Relaxed structures from a DFT study of Ni(EtCp) adsorbed on Ni-terminated δ-Ni2Si(100) (axes b < a < c)

They can include metastable forms and reference structures, such as a clean host or a free molecule. Learned potentials proposed many of the starting structures, and made any amorphous part.

A slab (C7H9Ni49Si24), relaxed in rev-vdW-DF2 with the first 32 atoms held:
89
Lattice="10.2355 0 0 -0.551 10.2207 0 0 0 25" pbc="T T F"
Ni 0.311 1.679 6
Ni 7.85 4.234 6
Ni 5.154 6.789 6
Ni 2.457 9.344 6
Ni 4.737 0.949 6.646
Ni 2.041 3.504 6.646
Ni 9.58 6.059 6.646
Ni 6.883 8.614 6.646
Si 9.008 0.055 6.872
Si 6.311 2.61 6.872
Si 3.615 5.165 6.872
Si 0.918 7.72 6.872
Si 2.542 1.332 7.232
Si -0.155 3.887 7.232
Si 7.384 6.443 7.232
Si 4.687 8.998 7.232
Ni 8.507 2.226 7.459
Ni 5.81 4.782 7.459
Ni 3.114 7.337 7.459
Ni 0.417 9.892 7.459
Ni 6.777 0.401 8.104
Ni 4.081 2.956 8.104
Ni 1.384 5.511 8.104
Ni 8.923 8.067 8.104
Ni 0.762 2.154 8.508
Ni 8.3 4.709 8.508
Ni 5.604 7.264 8.508
Ni 2.907 9.819 8.508
Ni 9.268 0.329 9.154
Ni 6.571 2.884 9.154
Ni 3.874 5.439 9.154
Ni 1.178 7.994 9.154
Si 4.99 1.217 9.264
Si 2.292 3.787 9.36
Si 9.846 6.339 9.372
Si 7.153 8.88 9.355
Si 8.737 2.464 9.786
Si 6.037 5.027 9.787
Si 3.339 7.559 9.793
Si 0.628 10.128 9.79
Ni 2.766 1.588 9.905
Ni 0.077 4.139 9.941
Ni 7.627 6.688 9.938
Ni 4.931 9.235 9.895
Ni 7.214 0.809 10.59
Ni 4.462 3.422 10.563
Ni 1.812 5.939 10.552
Ni 9.329 8.52 10.553
Ni 0.368 1.727 11.039
Ni 7.906 4.294 11.046
Ni 5.207 6.849 11.048
Ni 2.462 9.353 10.974
Ni 4.711 0.926 11.443
Ni 2.05 3.486 11.611
Ni 9.591 6.067 11.609
Ni 6.867 8.616 11.604
Si 6.277 2.574 12.008
Si 2.506 1.332 12.224
Ni 8.511 2.217 12.216
Ni 5.796 4.777 12.22
Ni 3.096 7.302 12.241
Si 4.693 8.982 12.211
Si -0.145 3.888 12.274
Si 3.56 5.07 12.333
Si 7.385 6.445 12.272
Ni 0.384 9.865 12.253
Si 8.368 10.214 12.318
Si 0.885 7.678 12.427
Ni 1.367 5.482 12.934
Ni 8.899 8.042 12.93
Ni 6.663 0.457 13.005
Ni 4.148 2.812 12.972
Ni 2.878 9.77 13.334
C 5.976 1.464 14.812
C 4.581 1.931 14.778
C 5.994 0.059 14.974
C 3.764 0.726 15.048
H 6.818 2.132 14.997
C 4.05 9.808 15.156
H 4.335 2.853 15.328
H 4.158 7.663 15.282
H 1.672 8.233 15.326
H 6.3 9.701 15.328
H 2.743 0.793 15.432
C 3.767 8.508 15.876
C 2.303 8.264 16.229
H 2.188 7.301 16.746
H 4.368 8.52 16.806
H 1.911 9.052 16.89

A slab (C7H9Ni49Si24), relaxed in rev-vdW-DF2 with the first 32 atoms held:
89
Lattice="10.2355 0 0 -0.551 10.2207 0 0 0 25" pbc="T T F"
Ni 0.311 1.679 6
Ni 7.85 4.234 6
Ni 5.154 6.789 6
Ni 2.457 9.344 6
Ni 4.737 0.949 6.646
Ni 2.041 3.504 6.646
Ni 9.58 6.059 6.646
Ni 6.883 8.614 6.646
Si 9.008 0.055 6.872
Si 6.311 2.61 6.872
Si 3.615 5.165 6.872
Si 0.918 7.72 6.872
Si 2.542 1.332 7.232
Si -0.155 3.887 7.232
Si 7.384 6.443 7.232
Si 4.687 8.998 7.232
Ni 8.507 2.226 7.459
Ni 5.81 4.782 7.459
Ni 3.114 7.337 7.459
Ni 0.417 9.892 7.459
Ni 6.777 0.401 8.104
Ni 4.081 2.956 8.104
Ni 1.384 5.511 8.104
Ni 8.923 8.067 8.104
Ni 0.762 2.154 8.508
Ni 8.3 4.709 8.508
Ni 5.604 7.264 8.508
Ni 2.907 9.819 8.508
Ni 9.268 0.329 9.154
Ni 6.571 2.884 9.154
Ni 3.874 5.439 9.154
Ni 1.178 7.994 9.154
Si 2.284 3.762 9.164
Si 5.014 1.21 9.348
Si 9.826 6.349 9.352
Si 7.145 8.889 9.367
Si 8.731 2.457 9.803
Si 6.046 5.015 9.786
Si 3.335 7.585 9.785
Si 0.634 10.127 9.804
Ni 2.791 1.572 9.873
Ni 0.07 4.149 9.88
Ni 7.614 6.688 9.945
Ni 4.922 9.239 9.943
Ni 7.197 0.839 10.549
Ni 4.558 3.342 10.582
Ni 1.743 6.008 10.584
Ni 9.337 8.508 10.55
Ni 0.362 1.734 11.059
Ni 7.888 4.263 11.059
Ni 5.181 6.815 11.056
Ni 2.484 9.384 11.057
Ni 2.083 3.546 11.325
Ni 4.709 0.954 11.598
Ni 9.589 6.029 11.604
Ni 6.86 8.587 11.598
Si 3.6 5.147 11.901
Si 2.543 1.291 12.162
Si -0.198 3.884 12.174
Ni 8.477 2.176 12.265
Si 6.22 2.523 12.306
Ni 5.801 4.741 12.262
Si 7.376 6.415 12.276
Ni 3.077 7.325 12.256
Si 0.841 7.624 12.319
Si 4.664 8.987 12.273
Ni 0.369 9.859 12.262
Si 8.372 10.185 12.35
Ni 6.728 0.355 12.923
Ni 8.882 8.014 12.925
Ni 3.916 3.05 13.028
Ni 1.495 5.346 13.022
Ni 1.211 2.617 13.401
H 3.471 0.172 14.646
C 3.901 4.325 14.741
C 2.83 5.345 14.739
H 4.942 4.585 14.946
H 3.029 6.403 14.918
C 1.606 4.687 15.033
C 3.324 3.058 15.074
C 1.872 3.255 15.16
H 0.693 5.162 15.396
H 5.099 1.91 15.451
C 3.426 0.55 15.678
C 4.05 1.94 15.79
H 1.244 2.611 15.791
H 2.371 0.547 15.991
H 3.414 10.059 16.321
H 4.082 2.227 16.86

A slab (C7H9Ni49Si24), relaxed in rev-vdW-DF2 with the first 32 atoms held:
89
Lattice="10.2355 0 0 -0.551 10.2207 0 0 0 25" pbc="T T F"
Ni 0.311 1.679 6
Ni 7.85 4.234 6
Ni 5.154 6.789 6
Ni 2.457 9.344 6
Ni 4.737 0.949 6.646
Ni 2.041 3.504 6.646
Ni 9.58 6.059 6.646
Ni 6.883 8.614 6.646
Si 9.008 0.055 6.872
Si 6.311 2.61 6.872
Si 3.615 5.165 6.872
Si 0.918 7.72 6.872
Si 2.542 1.332 7.232
Si -0.155 3.887 7.232
Si 7.384 6.443 7.232
Si 4.687 8.998 7.232
Ni 8.507 2.226 7.459
Ni 5.81 4.782 7.459
Ni 3.114 7.337 7.459
Ni 0.417 9.892 7.459
Ni 6.777 0.401 8.104
Ni 4.081 2.956 8.104
Ni 1.384 5.511 8.104
Ni 8.923 8.067 8.104
Ni 0.762 2.154 8.508
Ni 8.3 4.709 8.508
Ni 5.604 7.264 8.508
Ni 2.907 9.819 8.508
Ni 9.268 0.329 9.154
Ni 6.571 2.884 9.154
Ni 3.874 5.439 9.154
Ni 1.178 7.994 9.154
Si 2.293 3.774 9.278
Si 5.006 1.213 9.351
Si 9.83 6.34 9.356
Si 7.15 8.897 9.386
Si 8.718 2.458 9.79
Si 6.043 5.025 9.784
Si 3.351 7.582 9.775
Si 0.642 10.122 9.786
Ni 2.787 1.581 9.9
Ni 0.071 4.145 9.896
Ni 7.619 6.698 9.947
Ni 4.933 9.243 9.941
Ni 7.168 0.861 10.546
Ni 9.357 8.497 10.542
Ni 4.524 3.37 10.59
Ni 1.773 5.977 10.598
Ni 0.331 1.704 10.954
Ni 7.909 4.277 11.034
Ni 2.505 9.41 11.046
Ni 5.239 6.864 11.052
Ni 2.008 3.51 11.477
Ni 4.726 0.955 11.6
Ni 9.595 6.02 11.614
Ni 6.923 8.655 11.63
Si 3.612 5.141 11.978
Si 0.871 7.675 12.133
Si 2.549 1.326 12.203
Ni 8.474 2.183 12.237
Si -0.203 3.859 12.216
Ni 5.83 4.78 12.223
Ni 3.114 7.341 12.193
Si 6.233 2.555 12.297
Si 7.408 6.457 12.282
Si 4.703 9.009 12.27
Ni 0.392 9.884 12.25
Si 8.992 0.033 12.607
Ni 6.753 0.392 12.942
Ni 8.936 8.04 12.92
Ni 3.986 3 13.001
Ni 1.461 5.325 13.055
Ni 0.69 2.029 13.325
H 1.048 6.32 14.394
C 3.341 3.799 14.823
C 1.959 4.305 14.804
C 3.305 2.386 14.93
C 1.086 3.134 15.021
C 1.89 1.968 15.061
H 4.195 4.427 15.077
H 3.475 6.697 15.099
C 1.553 5.679 15.244
H 4.134 1.764 15.267
H 0.083 3.234 15.442
H 1.599 1.018 15.512
C 2.652 6.571 15.818
H 0.687 5.602 15.924
H 2.255 7.571 16.042
H 3.056 6.138 16.745

A slab (C7H9Ni49Si24), relaxed in rev-vdW-DF2 with the first 32 atoms held:
89
Lattice="10.2355 0 0 -0.551 10.2207 0 0 0 25" pbc="T T F"
Ni 0.311 1.679 6
Ni 7.85 4.234 6
Ni 5.154 6.789 6
Ni 2.457 9.344 6
Ni 4.737 0.949 6.646
Ni 2.041 3.504 6.646
Ni 9.58 6.059 6.646
Ni 6.883 8.614 6.646
Si 9.008 0.055 6.872
Si 6.311 2.61 6.872
Si 3.615 5.165 6.872
Si 0.918 7.72 6.872
Si 2.542 1.332 7.232
Si -0.155 3.887 7.232
Si 7.384 6.443 7.232
Si 4.687 8.998 7.232
Ni 8.507 2.226 7.459
Ni 5.81 4.782 7.459
Ni 3.114 7.337 7.459
Ni 0.417 9.892 7.459
Ni 6.777 0.401 8.104
Ni 4.081 2.956 8.104
Ni 1.384 5.511 8.104
Ni 8.923 8.067 8.104
Ni 0.762 2.154 8.508
Ni 8.3 4.709 8.508
Ni 5.604 7.264 8.508
Ni 2.907 9.819 8.508
Ni 9.268 0.329 9.154
Ni 6.571 2.884 9.154
Ni 3.874 5.439 9.154
Ni 1.178 7.994 9.154
Si 9.833 6.327 9.26
Si 5.002 1.23 9.373
Si 2.312 3.769 9.357
Si 7.134 8.898 9.356
Si 8.73 2.451 9.79
Si 6.02 5.016 9.795
Si 3.346 7.575 9.788
Si 0.642 10.135 9.786
Ni 2.782 1.578 9.942
Ni 0.09 4.126 9.896
Ni 7.607 6.697 9.895
Ni 4.919 9.251 9.939
Ni 7.204 0.828 10.551
Ni 4.49 3.409 10.558
Ni 1.827 5.917 10.561
Ni 9.305 8.527 10.589
Ni 0.358 1.74 11.04
Ni 7.858 4.244 10.979
Ni 2.511 9.4 11.046
Ni 5.207 6.834 11.051
Ni 9.56 6.033 11.438
Ni 4.74 0.956 11.609
Ni 2.025 3.515 11.608
Ni 6.883 8.592 11.604
Si 0.882 7.684 12.012
Ni 8.478 2.189 12.24
Si -0.153 3.855 12.206
Si 7.37 6.444 12.211
Ni 3.107 7.32 12.222
Ni 0.405 9.896 12.218
Si 2.539 1.342 12.275
Ni 5.785 4.758 12.268
Si 3.528 5.104 12.335
Si 4.688 8.993 12.272
Si 8.398 10.178 12.319
Si 6.265 2.566 12.423
Ni 6.752 0.37 12.926
Ni 4.049 2.934 12.938
Ni 1.245 5.573 12.972
Ni 8.988 7.949 13.004
Ni 8.282 4.684 13.343
C 0.426 6.002 14.802
C -0.207 7.334 14.823
C 8.636 7.18 14.983
H 0.355 8.25 15.01
H 8.194 2.501 15.08
H 0.405 3.161 15.124
C 9.582 5.031 15.093
C 8.352 5.739 15.137
H 1.373 5.881 15.349
H 7.943 7.959 15.305
H 7.435 5.371 15.604
C 9.896 3.699 15.736
C 8.7 2.794 16.016
H 9.027 1.872 16.518
H 7.959 3.285 16.664
H 0.172 3.928 16.691

A slab (C7H9Ni49Si24), relaxed in rev-vdW-DF2 with the first 32 atoms held:
89
Lattice="10.2355 0 0 -0.551 10.2207 0 0 0 25" pbc="T T F"
Ni 0.311 1.679 6
Ni 7.85 4.234 6
Ni 5.154 6.789 6
Ni 2.457 9.344 6
Ni 4.737 0.949 6.646
Ni 2.041 3.504 6.646
Ni 9.58 6.059 6.646
Ni 6.883 8.614 6.646
Si 9.008 0.055 6.872
Si 6.311 2.61 6.872
Si 3.615 5.165 6.872
Si 0.918 7.72 6.872
Si 2.542 1.332 7.232
Si -0.155 3.887 7.232
Si 7.384 6.443 7.232
Si 4.687 8.998 7.232
Ni 8.507 2.226 7.459
Ni 5.81 4.782 7.459
Ni 3.114 7.337 7.459
Ni 0.417 9.892 7.459
Ni 6.777 0.401 8.104
Ni 4.081 2.956 8.104
Ni 1.384 5.511 8.104
Ni 8.923 8.067 8.104
Ni 0.762 2.154 8.508
Ni 8.3 4.709 8.508
Ni 5.604 7.264 8.508
Ni 2.907 9.819 8.508
Ni 9.268 0.329 9.154
Ni 6.571 2.884 9.154
Ni 3.874 5.439 9.154
Ni 1.178 7.994 9.154
Si 2.294 3.772 9.266
Si 5.006 1.215 9.356
Si 9.831 6.343 9.357
Si 7.15 8.896 9.378
Si 8.72 2.461 9.79
Si 6.04 5.022 9.783
Si 3.341 7.581 9.787
Si 0.639 10.114 9.796
Ni 2.785 1.569 9.896
Ni 0.071 4.144 9.899
Ni 7.617 6.698 9.939
Ni 4.929 9.243 9.941
Ni 7.177 0.855 10.551
Ni 4.514 3.365 10.591
Ni 1.77 5.973 10.566
Ni 9.354 8.494 10.555
Ni 0.321 1.689 10.97
Ni 7.911 4.284 11.035
Ni 5.213 6.855 11.049
Ni 2.502 9.4 11.048
Ni 2.017 3.482 11.447
Ni 4.713 0.947 11.606
Ni 9.592 6.043 11.606
Ni 6.902 8.634 11.618
Si 3.576 5.122 12.031
Si 2.551 1.321 12.216
Ni 8.475 2.197 12.245
Si -0.192 3.887 12.213
Ni 5.818 4.773 12.2
Ni 3.102 7.33 12.22
Si 6.222 2.544 12.278
Si 7.398 6.449 12.267
Si 0.867 7.631 12.326
Si 4.689 9.001 12.276
Ni 0.396 9.863 12.255
Si 8.978 0.02 12.491
Ni 6.748 0.384 12.934
Ni 8.911 8.036 12.94
Ni 3.977 3.024 13.024
Ni 1.443 5.377 12.978
Ni 0.734 2.111 13.326
H 6.191 4.219 14.704
C 1.866 4.565 14.814
H 4.362 5.968 14.792
C 3.273 4.118 14.92
C 3.283 2.702 15
C 1.04 3.36 15.025
C 1.885 2.23 15.096
H 4.122 2.112 15.374
H 0.006 3.407 15.373
C 4.321 5.074 15.44
H 1.591 5.478 15.364
H 1.618 1.259 15.518
C 5.723 4.518 15.657
H 6.367 5.282 16.116
H 5.717 3.638 16.319
H 3.93 5.437 16.411

A slab (C7H9Ni49Si24), relaxed in rev-vdW-DF2 with the first 32 atoms held:
89
Lattice="10.2355 0 0 -0.551 10.2207 0 0 0 25" pbc="T T F"
Ni 0.311 1.679 6
Ni 7.85 4.234 6
Ni 5.154 6.789 6
Ni 2.457 9.344 6
Ni 4.737 0.949 6.646
Ni 2.041 3.504 6.646
Ni 9.58 6.059 6.646
Ni 6.883 8.614 6.646
Si 9.008 0.055 6.872
Si 6.311 2.61 6.872
Si 3.615 5.165 6.872
Si 0.918 7.72 6.872
Si 2.542 1.332 7.232
Si -0.155 3.887 7.232
Si 7.384 6.443 7.232
Si 4.687 8.998 7.232
Ni 8.507 2.226 7.459
Ni 5.81 4.782 7.459
Ni 3.114 7.337 7.459
Ni 0.417 9.892 7.459
Ni 6.777 0.401 8.104
Ni 4.081 2.956 8.104
Ni 1.384 5.511 8.104
Ni 8.923 8.067 8.104
Ni 0.762 2.154 8.508
Ni 8.3 4.709 8.508
Ni 5.604 7.264 8.508
Ni 2.907 9.819 8.508
Ni 9.268 0.329 9.154
Ni 6.571 2.884 9.154
Ni 3.874 5.439 9.154
Ni 1.178 7.994 9.154
Si 4.989 1.215 9.226
Si 2.287 3.794 9.35
Si 7.16 8.876 9.35
Si 9.842 6.336 9.366
Si 8.741 2.461 9.785
Si 6.033 5.028 9.784
Si 3.337 7.569 9.796
Si 0.636 10.128 9.797
Ni 2.766 1.593 9.877
Ni 0.076 4.137 9.946
Ni 7.62 6.687 9.945
Ni 4.937 9.236 9.876
Ni 7.241 0.788 10.586
Ni 4.443 3.44 10.583
Ni 1.806 5.963 10.555
Ni 9.351 8.511 10.554
Ni 2.481 9.37 11.019
Ni 0.349 1.71 11.059
Ni 7.876 4.259 11.052
Ni 5.181 6.83 11.058
Ni 4.73 0.944 11.397
Ni 2.047 3.491 11.601
Ni 9.55 6.028 11.595
Ni 6.872 8.621 11.601
Si 6.283 2.579 11.894
Si 2.495 1.35 12.167
Ni 8.495 2.189 12.249
Ni 5.775 4.77 12.246
Si 4.712 8.95 12.163
Si -0.164 3.862 12.279
Si 3.536 5.087 12.318
Si 7.36 6.433 12.278
Ni 3.07 7.324 12.281
Si 0.83 7.628 12.322
Ni 0.402 9.849 12.277
Si 8.378 10.193 12.328
Ni 1.338 5.468 12.925
Ni 8.883 8.019 12.927
Ni 6.626 0.494 13.025
Ni 4.181 2.824 13.019
Ni 3.178 10.093 13.391
H 2.48 9.245 14.713
C 6.532 1.759 14.78
C 5.489 2.802 14.776
C 5.895 0.507 14.991
H 7.575 1.976 15.012
C 4.233 2.176 14.991
H 5.707 3.85 14.981
C 4.448 0.73 15.06
H 3.332 2.669 15.358
H 5.819 9.82 15.368
H 1.675 0.97 15.611
C 2.909 9.944 15.565
H 3.43 9.187 16.174
C 2.226 0.283 16.27
H 0.99 9.69 16.546
H 2.515 0.824 17.182
